Relaxed structures from a DFT study of an adlayer of atomic O on Al/Rh-terminated RhAl(110)

They can include metastable forms and reference structures, such as a clean host or a free molecule. Learned potentials proposed many of the starting structures, and made any amorphous part.

A slab (Al32ORh32), relaxed in rev-vdW-DF2 with the first 32 atoms held:
65
Lattice="10.3569 0 0 -3.4523 9.7646 0 0 0 22.5" pbc="T T F"
Rh 0.863 1.221 6
Al 3.452 1.221 6
Rh 6.042 1.221 6
Al 8.631 1.221 6
Al 0 3.662 6
Rh 2.589 3.662 6
Al 5.178 3.662 6
Rh 7.768 3.662 6
Rh -0.863 6.103 6
Al 1.726 6.103 6
Rh 4.315 6.103 6
Al 6.905 6.103 6
Al -1.726 8.544 6
Rh 0.863 8.544 6
Al 3.452 8.544 6
Rh 6.042 8.544 6
Al 0 0 8.114
Rh 2.589 0 8.114
Al 5.178 0 8.114
Rh 7.768 0 8.114
Rh -0.863 2.441 8.114
Al 1.726 2.441 8.114
Rh 4.315 2.441 8.114
Al 6.905 2.441 8.114
Al -1.726 4.882 8.114
Rh 0.863 4.882 8.114
Al 3.452 4.882 8.114
Rh 6.042 4.882 8.114
Rh -2.589 7.324 8.114
Al 0 7.324 8.114
Rh 2.589 7.324 8.114
Al 5.179 7.324 8.114
Rh 0.868 1.217 10.205
Al 3.452 1.215 10.241
Rh 6.045 1.219 10.186
Al 8.638 1.223 10.24
Al 0.001 3.654 10.24
Rh 2.584 3.651 10.2
Al 5.174 3.666 10.244
Rh 7.753 3.672 10.175
Rh -0.86 6.1 10.186
Al 1.734 6.098 10.243
Rh 4.316 6.102 10.187
Al 6.899 6.106 10.244
Al -1.721 8.546 10.241
Rh 0.87 8.54 10.186
Al 3.459 8.539 10.243
Rh 6.05 8.553 10.2
Rh 7.784 0.003 12.248
Rh 4.307 2.441 12.237
Rh 9.377 2.524 12.228
Rh 0.866 4.866 12.248
Rh -2.592 7.331 12.237
Rh -0.75 9.685 12.238
Rh 6.029 4.891 12.257
Rh 2.604 7.313 12.252
Al 6.861 2.454 12.438
Al 3.452 4.882 12.447
Al 8.604 4.919 12.438
Al 0.032 7.294 12.423
Al 5.179 7.324 12.447
Al 1.765 9.744 12.423
Al -0.006 0.032 12.507
Al 1.694 2.436 12.508
O 1.158 1.012 13.483

A slab (Al32ORh32), relaxed in rev-vdW-DF2 with the first 32 atoms held:
65
Lattice="10.3569 0 0 -3.4523 9.7646 0 0 0 22.5" pbc="T T F"
Rh 0.863 1.221 6
Al 3.452 1.221 6
Rh 6.042 1.221 6
Al 8.631 1.221 6
Al 0 3.662 6
Rh 2.589 3.662 6
Al 5.178 3.662 6
Rh 7.768 3.662 6
Rh -0.863 6.103 6
Al 1.726 6.103 6
Rh 4.315 6.103 6
Al 6.905 6.103 6
Al -1.726 8.544 6
Rh 0.863 8.544 6
Al 3.452 8.544 6
Rh 6.042 8.544 6
Al 0 0 8.114
Rh 2.589 0 8.114
Al 5.178 0 8.114
Rh 7.768 0 8.114
Rh -0.863 2.441 8.114
Al 1.726 2.441 8.114
Rh 4.315 2.441 8.114
Al 6.905 2.441 8.114
Al -1.726 4.882 8.114
Rh 0.863 4.882 8.114
Al 3.452 4.882 8.114
Rh 6.042 4.882 8.114
Rh -2.589 7.324 8.114
Al 0 7.324 8.114
Rh 2.589 7.324 8.114
Al 5.179 7.324 8.114
Rh 0.842 1.212 10.223
Al 3.441 1.221 10.224
Rh 6.025 1.217 10.187
Al 8.617 1.23 10.227
Rh 2.574 3.665 10.182
Al 5.163 3.673 10.239
Rh 7.766 3.679 10.187
Rh -0.85 6.097 10.181
Al 1.727 6.102 10.246
Rh 4.307 6.116 10.182
Al 6.9 6.114 10.224
Al -1.718 8.538 10.249
Rh 0.874 8.533 10.181
Rh 6.042 8.567 10.223
Al -0.015 3.649 10.264
Al 3.46 8.562 10.263
Rh 2.644 0.007 12.236
Rh 4.269 2.455 12.241
Rh 6.013 4.922 12.241
Rh 7.778 7.269 12.235
Rh 7.712 0.14 12.29
Rh 9.343 2.447 12.291
Rh 0.854 4.87 12.257
Rh 2.599 7.336 12.257
Al 5.192 0.018 12.448
Al 1.689 2.428 12.414
Al 6.784 2.527 12.402
Al 3.44 4.891 12.416
Al 8.619 4.863 12.448
Al -0.002 7.323 12.41
Al 5.178 7.363 12.415
Al -3.253 9.624 12.6
O 9.357 0.707 13.555

A slab (Al32O4Rh32), relaxed in rev-vdW-DF2 with the first 32 atoms held:
68
Lattice="10.3569 0 0 -3.4523 9.7646 0 0 0 22.5" pbc="T T F"
Rh 0.863 1.221 6
Al 3.452 1.221 6
Rh 6.042 1.221 6
Al 8.631 1.221 6
Al 0 3.662 6
Rh 2.589 3.662 6
Al 5.178 3.662 6
Rh 7.768 3.662 6
Rh -0.863 6.103 6
Al 1.726 6.103 6
Rh 4.315 6.103 6
Al 6.905 6.103 6
Al -1.726 8.544 6
Rh 0.863 8.544 6
Al 3.452 8.544 6
Rh 6.042 8.544 6
Al 0 0 8.114
Rh 2.589 0 8.114
Al 5.178 0 8.114
Rh 7.768 0 8.114
Rh -0.863 2.441 8.114
Al 1.726 2.441 8.114
Rh 4.315 2.441 8.114
Al 6.905 2.441 8.114
Al -1.726 4.882 8.114
Rh 0.863 4.882 8.114
Al 3.452 4.882 8.114
Rh 6.042 4.882 8.114
Rh -2.589 7.324 8.114
Al 0 7.324 8.114
Rh 2.589 7.324 8.114
Al 5.179 7.324 8.114
Rh 6.038 1.223 10.149
Rh 7.764 3.664 10.149
Rh -0.867 6.105 10.149
Rh 0.86 8.547 10.149
Rh 0.878 1.21 10.233
Al 3.448 1.224 10.239
Al 8.662 1.199 10.231
Al 0.031 3.64 10.231
Rh 2.604 3.651 10.232
Al 5.174 3.665 10.239
Al 1.757 6.081 10.231
Rh 4.33 6.093 10.233
Al 6.9 6.106 10.239
Al -1.731 8.547 10.239
Al 3.483 8.522 10.231
Rh 6.056 8.534 10.232
Rh 7.68 0.062 12.212
Rh 4.425 2.364 12.213
Rh 9.406 2.503 12.211
Rh 6.151 4.805 12.213
Rh 0.775 4.944 12.212
Rh -2.479 7.246 12.213
Rh 2.502 7.386 12.211
Rh -0.753 9.687 12.213
Al 5.179 0 12.367
Al 6.904 2.441 12.367
Al -1.726 4.882 12.367
Al 0 7.323 12.366
Al 10.273 0.059 12.737
Al 1.643 2.5 12.734
Al 3.369 4.941 12.734
Al 5.095 7.382 12.736
O 1.274 0.93 13.516
O 2.999 3.372 13.515
O 4.726 5.812 13.516
O 6.453 8.253 13.516

A slab (Al32O6Rh32), relaxed in rev-vdW-DF2 with the first 32 atoms held:
70
Lattice="10.3569 0 0 -3.4523 9.7646 0 0 0 22.5" pbc="T T F"
Rh 0.863 1.221 6
Al 3.452 1.221 6
Rh 6.042 1.221 6
Al 8.631 1.221 6
Al 0 3.662 6
Rh 2.589 3.662 6
Al 5.178 3.662 6
Rh 7.768 3.662 6
Rh -0.863 6.103 6
Al 1.726 6.103 6
Rh 4.315 6.103 6
Al 6.905 6.103 6
Al -1.726 8.544 6
Rh 0.863 8.544 6
Al 3.452 8.544 6
Rh 6.042 8.544 6
Al 0 0 8.114
Rh 2.589 0 8.114
Al 5.178 0 8.114
Rh 7.768 0 8.114
Rh -0.863 2.441 8.114
Al 1.726 2.441 8.114
Rh 4.315 2.441 8.114
Al 6.905 2.441 8.114
Al -1.726 4.882 8.114
Rh 0.863 4.882 8.114
Al 3.452 4.882 8.114
Rh 6.042 4.882 8.114
Rh -2.589 7.324 8.114
Al 0 7.324 8.114
Rh 2.589 7.324 8.114
Al 5.179 7.324 8.114
Rh 0.836 1.237 10.218
Al 3.436 1.215 10.214
Rh 6.022 1.221 10.174
Al 8.624 1.225 10.241
Al 0.006 3.646 10.214
Rh 2.594 3.657 10.217
Al 5.168 3.669 10.225
Rh 7.761 3.68 10.174
Rh -0.836 6.093 10.186
Al 1.754 6.084 10.218
Rh 4.322 6.1 10.217
Al 6.904 6.12 10.215
Al -1.729 8.546 10.19
Rh 0.881 8.521 10.187
Al 3.47 8.543 10.214
Rh 6.017 8.564 10.218
Rh -2.592 7.384 12.147
Rh -0.922 9.748 12.147
Rh 7.61 0.087 12.196
Rh 4.383 2.357 12.197
Rh 9.359 2.562 12.196
Rh 6.143 4.847 12.197
Rh 0.861 4.873 12.151
Rh 2.598 7.329 12.151
Al 6.874 2.463 12.36
Al 5.124 0.013 12.509
Al 8.6 4.929 12.509
Al 3.446 4.886 12.623
Al 1.706 2.372 12.686
Al -0.037 7.352 12.711
Al 5.238 7.366 12.685
Al -0.001 0.003 12.855
O 2.868 3.443 13.513
O -0.6 5.862 13.524
O 4.612 5.915 13.512
O 1.181 8.377 13.527
O 0.375 1.586 13.592
O 5.536 8.883 13.59

A slab (Al32O6Rh32), relaxed in rev-vdW-DF2 with the first 32 atoms held:
70
Lattice="10.3569 0 0 -3.4523 9.7646 0 0 0 22.5" pbc="T T F"
Rh 0.863 1.221 6
Al 3.452 1.221 6
Rh 6.042 1.221 6
Al 8.631 1.221 6
Al 0 3.662 6
Rh 2.589 3.662 6
Al 5.178 3.662 6
Rh 7.768 3.662 6
Rh -0.863 6.103 6
Al 1.726 6.103 6
Rh 4.315 6.103 6
Al 6.905 6.103 6
Al -1.726 8.544 6
Rh 0.863 8.544 6
Al 3.452 8.544 6
Rh 6.042 8.544 6
Al 0 0 8.114
Rh 2.589 0 8.114
Al 5.178 0 8.114
Rh 7.768 0 8.114
Rh -0.863 2.441 8.114
Al 1.726 2.441 8.114
Rh 4.315 2.441 8.114
Al 6.905 2.441 8.114
Al -1.726 4.882 8.114
Rh 0.863 4.882 8.114
Al 3.452 4.882 8.114
Rh 6.042 4.882 8.114
Rh -2.589 7.324 8.114
Al 0 7.324 8.114
Rh 2.589 7.324 8.114
Al 5.179 7.324 8.114
Rh 0.85 1.232 10.236
Al 3.425 1.232 10.211
Rh 6.038 1.217 10.161
Al 8.631 1.22 10.233
Al -0.011 3.654 10.217
Rh 2.59 3.666 10.21
Al 5.158 3.676 10.222
Rh 7.771 3.666 10.161
Rh -0.847 6.1 10.184
Al 1.717 6.109 10.201
Rh 4.311 6.101 10.211
Al 6.885 6.125 10.211
Rh 0.871 8.53 10.184
Al -1.75 8.561 10.221
Al 3.456 8.557 10.217
Rh 6.026 8.553 10.236
Rh 0.9 4.863 12.134
Rh 2.619 7.295 12.135
Rh 2.596 0.005 12.165
Rh 7.638 0.082 12.201
Rh 4.411 2.353 12.188
Rh 9.375 2.535 12.201
Rh 6.156 4.822 12.187
Rh 7.764 7.316 12.166
Al 6.901 2.445 12.383
Al -1.691 4.882 12.486
Al 1.738 9.732 12.485
Al 0.043 7.289 12.614
Al 1.749 2.33 12.75
Al 3.574 4.797 12.702
Al 5.289 7.338 12.752
Al -3.405 9.73 12.796
O 2.293 3.85 13.516
O -1.084 6.224 13.507
O 4.036 6.32 13.518
O 0.68 8.705 13.504
O 0.375 1.543 13.576
O 5.572 8.898 13.575

A slab (Al32O6Rh32), relaxed in rev-vdW-DF2 with the first 32 atoms held:
70
Lattice="10.3569 0 0 -3.4523 9.7646 0 0 0 22.5" pbc="T T F"
Rh 0.863 1.221 6
Al 3.452 1.221 6
Rh 6.042 1.221 6
Al 8.631 1.221 6
Al 0 3.662 6
Rh 2.589 3.662 6
Al 5.178 3.662 6
Rh 7.768 3.662 6
Rh -0.863 6.103 6
Al 1.726 6.103 6
Rh 4.315 6.103 6
Al 6.905 6.103 6
Al -1.726 8.544 6
Rh 0.863 8.544 6
Al 3.452 8.544 6
Rh 6.042 8.544 6
Al 0 0 8.114
Rh 2.589 0 8.114
Al 5.178 0 8.114
Rh 7.768 0 8.114
Rh -0.863 2.441 8.114
Al 1.726 2.441 8.114
Rh 4.315 2.441 8.114
Al 6.905 2.441 8.114
Al -1.726 4.882 8.114
Rh 0.863 4.882 8.114
Al 3.452 4.882 8.114
Rh 6.042 4.882 8.114
Rh -2.589 7.324 8.114
Al 0 7.324 8.114
Rh 2.589 7.324 8.114
Al 5.179 7.324 8.114
Rh 0.853 1.221 10.212
Al 3.466 1.212 10.219
Rh 6.042 1.22 10.178
Al 8.644 1.215 10.21
Rh 2.595 3.645 10.22
Al 0.021 3.654 10.21
Al 5.185 3.656 10.214
Rh 7.765 3.668 10.189
Rh -0.873 6.103 10.212
Al 1.739 6.095 10.219
Rh 4.316 6.103 10.178
Al 6.917 6.097 10.21
Al -1.705 8.536 10.21
Rh 0.869 8.527 10.221
Al 3.459 8.538 10.214
Rh 6.038 8.55 10.19
Rh 2.58 0.007 12.153
Rh 7.663 0.09 12.175
Rh 4.443 2.372 12.197
Rh 9.456 2.476 12.154
Rh 0.854 4.889 12.153
Rh 5.936 4.972 12.175
Rh 2.717 7.255 12.197
Rh 7.73 7.358 12.153
Al 6.869 2.459 12.531
Al 3.43 4.862 12.533
Al 5.144 7.342 12.531
Al 1.704 9.745 12.532
Al 10.301 0.1 12.644
Al 8.576 4.984 12.643
Al 1.736 2.537 12.69
Al 0.01 7.417 12.689
O 1.179 1.054 13.517
O 7.917 3.553 13.485
O -0.545 5.934 13.518
O 6.196 8.431 13.486
O 3.012 3.448 13.557
O 1.281 8.334 13.556

A slab (Al32O6Rh32), relaxed in rev-vdW-DF2 with the first 32 atoms held:
70
Lattice="10.3569 0 0 -3.4523 9.7646 0 0 0 22.5" pbc="T T F"
Rh 0.863 1.221 6
Al 3.452 1.221 6
Rh 6.042 1.221 6
Al 8.631 1.221 6
Al 0 3.662 6
Rh 2.589 3.662 6
Al 5.178 3.662 6
Rh 7.768 3.662 6
Rh -0.863 6.103 6
Al 1.726 6.103 6
Rh 4.315 6.103 6
Al 6.905 6.103 6
Al -1.726 8.544 6
Rh 0.863 8.544 6
Al 3.452 8.544 6
Rh 6.042 8.544 6
Al 0 0 8.114
Rh 2.589 0 8.114
Al 5.178 0 8.114
Rh 7.768 0 8.114
Rh -0.863 2.441 8.114
Al 1.726 2.441 8.114
Rh 4.315 2.441 8.114
Al 6.905 2.441 8.114
Al -1.726 4.882 8.114
Rh 0.863 4.882 8.114
Al 3.452 4.882 8.114
Rh 6.042 4.882 8.114
Rh -2.589 7.324 8.114
Al 0 7.324 8.114
Rh 2.589 7.324 8.114
Al 5.179 7.324 8.114
Rh 0.857 1.226 10.161
Al 3.472 1.203 10.216
Rh 6.044 1.219 10.224
Al 8.636 1.224 10.21
Al 5.202 3.65 10.215
Al -0.002 3.656 10.209
Rh 2.588 3.663 10.18
Rh 7.776 3.656 10.229
Rh -0.861 6.101 10.223
Al 1.73 6.107 10.21
Rh 4.309 6.108 10.16
Al 6.923 6.085 10.215
Al -1.702 8.533 10.215
Rh 0.872 8.538 10.229
Al 3.451 8.539 10.21
Rh 6.04 8.545 10.18
Rh 7.763 0.003 12.13
Rh 0.858 4.886 12.13
Rh 2.488 0.072 12.179
Rh -0.761 2.369 12.175
Rh 4.293 2.457 12.17
Rh 5.939 4.955 12.179
Rh 2.692 7.251 12.175
Rh 7.746 7.34 12.169
Al 10.343 0.024 12.508
Al 1.7 2.448 12.508
Al 3.436 4.904 12.507
Al 5.153 7.33 12.507
Al 5.087 0.018 12.728
Al 6.856 2.523 12.729
Al 8.539 4.901 12.727
Al -0.047 7.405 12.728
O 6.361 0.996 13.518
O 2.716 3.572 13.482
O -0.546 5.88 13.517
O 6.168 8.455 13.482
O 8.19 3.365 13.562
O 1.285 8.246 13.562

A slab (Al32O8Rh32), relaxed in rev-vdW-DF2 with the first 32 atoms held:
72
Lattice="10.3569 0 0 -3.4523 9.7646 0 0 0 22.5" pbc="T T F"
Rh 0.863 1.221 6
Al 3.452 1.221 6
Rh 6.042 1.221 6
Al 8.631 1.221 6
Al 0 3.662 6
Rh 2.589 3.662 6
Al 5.178 3.662 6
Rh 7.768 3.662 6
Rh -0.863 6.103 6
Al 1.726 6.103 6
Rh 4.315 6.103 6
Al 6.905 6.103 6
Al -1.726 8.544 6
Rh 0.863 8.544 6
Al 3.452 8.544 6
Rh 6.042 8.544 6
Al 0 0 8.114
Rh 2.589 0 8.114
Al 5.178 0 8.114
Rh 7.768 0 8.114
Rh -0.863 2.441 8.114
Al 1.726 2.441 8.114
Rh 4.315 2.441 8.114
Al 6.905 2.441 8.114
Al -1.726 4.882 8.114
Rh 0.863 4.882 8.114
Al 3.452 4.882 8.114
Rh 6.042 4.882 8.114
Rh -2.589 7.324 8.114
Al 0 7.324 8.114
Rh 2.589 7.324 8.114
Al 5.179 7.324 8.114
Rh 0.859 1.224 10.202
Al 3.469 1.209 10.202
Rh 6.037 1.224 10.202
Al 8.647 1.209 10.202
Al 0.016 3.65 10.202
Rh 2.585 3.665 10.202
Al 5.195 3.65 10.202
Rh 7.763 3.665 10.202
Rh -0.867 6.106 10.202
Al 1.743 6.091 10.202
Rh 4.311 6.106 10.202
Al 6.921 6.091 10.202
Al -1.71 8.532 10.202
Rh 0.859 8.547 10.202
Al 3.469 8.532 10.202
Rh 6.037 8.547 10.202
Rh 2.571 0.013 12.133
Rh 7.75 0.013 12.133
Rh 4.297 2.454 12.133
Rh 9.476 2.454 12.133
Rh 0.845 4.895 12.133
Rh 6.024 4.895 12.133
Rh 2.571 7.336 12.133
Rh 7.75 7.336 12.133
Al 5.107 0.051 12.689
Al 10.286 0.05 12.69
Al 1.654 2.491 12.689
Al 6.833 2.491 12.69
Al 3.382 4.933 12.69
Al 8.56 4.933 12.69
Al -0.072 7.373 12.69
Al 5.107 7.373 12.69
O 1.192 0.987 13.537
O 6.371 0.987 13.537
O 2.918 3.429 13.535
O 8.097 3.428 13.536
O -0.533 5.869 13.537
O 4.646 5.869 13.537
O 1.192 8.311 13.536
O 6.371 8.31 13.536

A slab (Al32O8Rh32), relaxed in rev-vdW-DF2 with the first 32 atoms held:
72
Lattice="10.3569 0 0 -3.4523 9.7646 0 0 0 22.5" pbc="T T F"
Rh 0.863 1.221 6
Al 3.452 1.221 6
Rh 6.042 1.221 6
Al 8.631 1.221 6
Al 0 3.662 6
Rh 2.589 3.662 6
Al 5.178 3.662 6
Rh 7.768 3.662 6
Rh -0.863 6.103 6
Al 1.726 6.103 6
Rh 4.315 6.103 6
Al 6.905 6.103 6
Al -1.726 8.544 6
Rh 0.863 8.544 6
Al 3.452 8.544 6
Rh 6.042 8.544 6
Al 0 0 8.114
Rh 2.589 0 8.114
Al 5.178 0 8.114
Rh 7.768 0 8.114
Rh -0.863 2.441 8.114
Al 1.726 2.441 8.114
Rh 4.315 2.441 8.114
Al 6.905 2.441 8.114
Al -1.726 4.882 8.114
Rh 0.863 4.882 8.114
Al 3.452 4.882 8.114
Rh 6.042 4.882 8.114
Rh -2.589 7.324 8.114
Al 0 7.324 8.114
Rh 2.589 7.324 8.114
Al 5.179 7.324 8.114
Rh 0.869 1.217 10.205
Al 3.453 1.22 10.2
Rh 6.037 1.224 10.204
Al 8.632 1.221 10.2
Al 0 3.661 10.2
Rh 2.584 3.665 10.205
Al 5.179 3.661 10.2
Rh 7.772 3.659 10.206
Rh -0.868 6.106 10.203
Al 1.727 6.103 10.2
Rh 4.32 6.1 10.204
Al 6.905 6.103 10.2
Al -1.725 8.544 10.2
Rh 0.868 8.54 10.205
Al 3.453 8.544 10.2
Rh 6.037 8.547 10.205
Rh 2.586 0.003 12.137
Rh 4.32 2.438 12.137
Rh 9.49 2.444 12.138
Rh 0.866 4.88 12.137
Rh 6.036 4.886 12.136
Rh -2.585 7.32 12.136
Rh 2.586 7.326 12.137
Rh 4.32 9.762 12.137
Al 5.179 0.003 12.633
Al 1.727 2.443 12.633
Al 6.904 2.442 12.635
Al 3.448 4.882 12.633
Al 8.628 4.879 12.634
Al -0.001 7.324 12.631
Al 5.179 7.327 12.633
Al 6.904 9.763 12.633
O 6.365 0.993 13.533
O 0.547 1.444 13.531
O 2.913 3.432 13.534
O 7.444 3.89 13.536
O -0.547 5.878 13.53
O 4.002 6.325 13.531
O 6.366 8.315 13.534
O 0.549 8.767 13.532

A slab (Al32O8Rh32), relaxed in rev-vdW-DF2 with the first 32 atoms held:
72
Lattice="10.3569 0 0 -3.4523 9.7646 0 0 0 22.5" pbc="T T F"
Rh 0.863 1.221 6
Al 3.452 1.221 6
Rh 6.042 1.221 6
Al 8.631 1.221 6
Al 0 3.662 6
Rh 2.589 3.662 6
Al 5.178 3.662 6
Rh 7.768 3.662 6
Rh -0.863 6.103 6
Al 1.726 6.103 6
Rh 4.315 6.103 6
Al 6.905 6.103 6
Al -1.726 8.544 6
Rh 0.863 8.544 6
Al 3.452 8.544 6
Rh 6.042 8.544 6
Al 0 0 8.114
Rh 2.589 0 8.114
Al 5.178 0 8.114
Rh 7.768 0 8.114
Rh -0.863 2.441 8.114
Al 1.726 2.441 8.114
Rh 4.315 2.441 8.114
Al 6.905 2.441 8.114
Al -1.726 4.882 8.114
Rh 0.863 4.882 8.114
Al 3.452 4.882 8.114
Rh 6.042 4.882 8.114
Rh -2.589 7.324 8.114
Al 0 7.324 8.114
Rh 2.589 7.324 8.114
Al 5.179 7.324 8.114
Rh 0.868 1.217 10.203
Al 3.436 1.232 10.201
Rh 6.046 1.218 10.203
Al 8.614 1.231 10.203
Al -0.016 3.672 10.201
Rh 2.593 3.659 10.203
Al 5.163 3.674 10.201
Rh 7.773 3.658 10.201
Rh -0.856 6.098 10.201
Al 1.711 6.115 10.201
Rh 4.32 6.1 10.203
Al 6.889 6.114 10.202
Rh 0.869 8.54 10.201
Rh 6.047 8.54 10.203
Al -1.742 8.555 10.202
Al 3.437 8.556 10.203
Rh -0.845 2.428 12.133
Rh 4.33 2.431 12.132
Rh 0.883 4.868 12.133
Rh 6.059 4.869 12.133
Rh -2.569 7.31 12.133
Rh 2.607 7.311 12.133
Rh -0.845 9.752 12.133
Rh 4.33 9.754 12.134
Al 1.798 2.389 12.695
Al 6.971 2.389 12.689
Al -1.658 4.831 12.68
Al 3.526 4.832 12.696
Al 0.071 7.277 12.68
Al 5.252 7.274 12.694
Al -3.381 9.712 12.694
Al 1.797 9.719 12.69
O 0.529 1.454 13.537
O 5.706 1.458 13.54
O 2.258 3.896 13.538
O 7.442 3.891 13.534
O -1.18 6.327 13.531
O 3.983 6.34 13.537
O 0.538 8.775 13.533
O 5.706 8.781 13.538

A slab (Al32O8Rh32), relaxed in rev-vdW-DF2 with the first 32 atoms held:
72
Lattice="10.3569 0 0 -3.4523 9.7646 0 0 0 22.5" pbc="T T F"
Rh 0.863 1.221 6
Al 3.452 1.221 6
Rh 6.042 1.221 6
Al 8.631 1.221 6
Al 0 3.662 6
Rh 2.589 3.662 6
Al 5.178 3.662 6
Rh 7.768 3.662 6
Rh -0.863 6.103 6
Al 1.726 6.103 6
Rh 4.315 6.103 6
Al 6.905 6.103 6
Al -1.726 8.544 6
Rh 0.863 8.544 6
Al 3.452 8.544 6
Rh 6.042 8.544 6
Al 0 0 8.114
Rh 2.589 0 8.114
Al 5.178 0 8.114
Rh 7.768 0 8.114
Rh -0.863 2.441 8.114
Al 1.726 2.441 8.114
Rh 4.315 2.441 8.114
Al 6.905 2.441 8.114
Al -1.726 4.882 8.114
Rh 0.863 4.882 8.114
Al 3.452 4.882 8.114
Rh 6.042 4.882 8.114
Rh -2.589 7.324 8.114
Al 0 7.324 8.114
Rh 2.589 7.324 8.114
Al 5.179 7.324 8.114
Rh 0.868 1.217 10.202
Al 3.436 1.232 10.201
Rh 6.046 1.217 10.201
Al 8.615 1.232 10.201
Al -0.016 3.674 10.201
Rh 2.594 3.659 10.202
Al 5.162 3.673 10.201
Rh 7.772 3.659 10.202
Rh -0.858 6.1 10.201
Al 1.71 6.114 10.202
Rh 4.32 6.099 10.201
Al 6.888 6.115 10.201
Rh 0.868 8.541 10.202
Rh 6.046 8.541 10.203
Al -1.742 8.556 10.201
Al 3.436 8.555 10.201
Rh -0.845 2.429 12.133
Rh 4.334 2.428 12.132
Rh 0.88 4.87 12.133
Rh 6.059 4.87 12.133
Rh -2.573 7.312 12.133
Rh 2.607 7.311 12.133
Rh -0.847 9.752 12.133
Rh 4.332 9.753 12.132
Al 1.798 2.392 12.689
Al 6.976 2.393 12.688
Al -1.655 4.833 12.69
Al 3.522 4.831 12.689
Al 0.071 7.274 12.69
Al 5.25 7.275 12.69
Al -3.383 9.714 12.691
Al 1.795 9.713 12.688
O 0.534 1.454 13.534
O 5.715 1.452 13.533
O 2.258 3.896 13.537
O 7.438 3.896 13.537
O -1.194 6.337 13.536
O 3.987 6.335 13.534
O 0.532 8.778 13.537
O 5.709 8.78 13.539

A slab (Al32O9Rh32), relaxed in rev-vdW-DF2 with the first 32 atoms held:
73
Lattice="10.3569 0 0 -3.4523 9.7646 0 0 0 22.5" pbc="T T F"
Rh 0.863 1.221 6
Al 3.452 1.221 6
Rh 6.042 1.221 6
Al 8.631 1.221 6
Al 0 3.662 6
Rh 2.589 3.662 6
Al 5.178 3.662 6
Rh 7.768 3.662 6
Rh -0.863 6.103 6
Al 1.726 6.103 6
Rh 4.315 6.103 6
Al 6.905 6.103 6
Al -1.726 8.544 6
Rh 0.863 8.544 6
Al 3.452 8.544 6
Rh 6.042 8.544 6
Al 0 0 8.114
Rh 2.589 0 8.114
Al 5.178 0 8.114
Rh 7.768 0 8.114
Rh -0.863 2.441 8.114
Al 1.726 2.441 8.114
Rh 4.315 2.441 8.114
Al 6.905 2.441 8.114
Al -1.726 4.882 8.114
Rh 0.863 4.882 8.114
Al 3.452 4.882 8.114
Rh 6.042 4.882 8.114
Rh -2.589 7.324 8.114
Al 0 7.324 8.114
Rh 2.589 7.324 8.114
Al 5.179 7.324 8.114
Rh 0.866 1.22 10.214
Al 3.451 1.222 10.225
Rh 6.025 1.245 10.175
Al 8.628 1.217 10.197
Al -0.001 3.661 10.206
Rh 2.59 3.659 10.212
Al 5.178 3.661 10.232
Rh 7.766 3.664 10.213
Rh -0.865 6.103 10.213
Al 1.728 6.105 10.194
Rh 4.331 6.08 10.177
Al 6.907 6.102 10.225
Al -1.726 8.544 10.233
Al 3.454 8.544 10.164
Rh 6.07 8.536 10.175
Rh 0.837 8.551 10.175
Rh 9.48 2.426 12.126
Rh 0.875 4.898 12.124
Rh 2.608 7.352 12.073
Rh 4.292 9.733 12.078
Rh 2.604 0.008 12.158
Rh 4.309 2.428 12.159
Rh 6.045 4.898 12.157
Rh 7.757 7.314 12.16
Al 1.727 2.436 12.596
Al 6.873 2.363 12.645
Al 8.627 4.885 12.598
Al 3.478 4.951 12.631
Al 0.054 7.37 12.635
Al 6.844 9.714 12.64
O 0.646 1.341 13.508
O 7.942 3.505 13.505
O 2.405 3.821 13.504
O -0.647 5.98 13.508
O 5.651 1.499 13.648
O 4.682 5.846 13.626
Al 4.808 7.597 13.641
O 6.428 8.274 13.64
O 0.498 8.806 13.627
Al 2.105 9.511 13.64
O 3.463 8.563 14.262

A slab (Al32O9Rh32), relaxed in rev-vdW-DF2 with the first 32 atoms held:
73
Lattice="10.3569 0 0 -3.4523 9.7646 0 0 0 22.5" pbc="T T F"
Rh 0.863 1.221 6
Al 3.452 1.221 6
Rh 6.042 1.221 6
Al 8.631 1.221 6
Al 0 3.662 6
Rh 2.589 3.662 6
Al 5.178 3.662 6
Rh 7.768 3.662 6
Rh -0.863 6.103 6
Al 1.726 6.103 6
Rh 4.315 6.103 6
Al 6.905 6.103 6
Al -1.726 8.544 6
Rh 0.863 8.544 6
Al 3.452 8.544 6
Rh 6.042 8.544 6
Al 0 0 8.114
Rh 2.589 0 8.114
Al 5.178 0 8.114
Rh 7.768 0 8.114
Rh -0.863 2.441 8.114
Al 1.726 2.441 8.114
Rh 4.315 2.441 8.114
Al 6.905 2.441 8.114
Al -1.726 4.882 8.114
Rh 0.863 4.882 8.114
Al 3.452 4.882 8.114
Rh 6.042 4.882 8.114
Rh -2.589 7.324 8.114
Al 0 7.324 8.114
Rh 2.589 7.324 8.114
Al 5.179 7.324 8.114
Rh 0.863 1.221 10.214
Al 3.45 1.22 10.227
Rh 6.022 1.246 10.18
Al 8.625 1.217 10.197
Al 0 3.662 10.205
Rh 2.59 3.658 10.206
Al 5.178 3.662 10.233
Rh 7.766 3.666 10.206
Rh -0.864 6.103 10.215
Al 1.73 6.106 10.197
Rh 4.334 6.078 10.179
Al 6.907 6.104 10.227
Al -1.727 8.544 10.234
Al 3.452 8.544 10.161
Rh 6.069 8.537 10.175
Rh 0.834 8.552 10.176
Rh 9.474 2.431 12.124
Rh 0.881 4.893 12.125
Rh 2.613 7.358 12.076
Rh 4.289 9.73 12.076
Rh 2.599 0.007 12.161
Rh 4.302 2.433 12.157
Rh 6.054 4.891 12.157
Rh 7.757 7.317 12.161
Al 1.716 2.43 12.588
Al 6.864 2.35 12.64
Al -1.72 4.893 12.59
Al 3.489 4.974 12.641
Al 0.066 7.372 12.645
Al 6.838 9.718 12.644
O 0.633 1.347 13.511
O 7.905 3.53 13.487
O 2.455 3.788 13.487
O -0.635 5.976 13.511
Al 4.809 7.582 13.64
O 6.422 8.276 13.639
O 0.479 8.813 13.64
Al 2.093 9.507 13.639
O 5.65 1.494 13.653
O 4.706 5.83 13.652
O 3.45 8.544 14.246
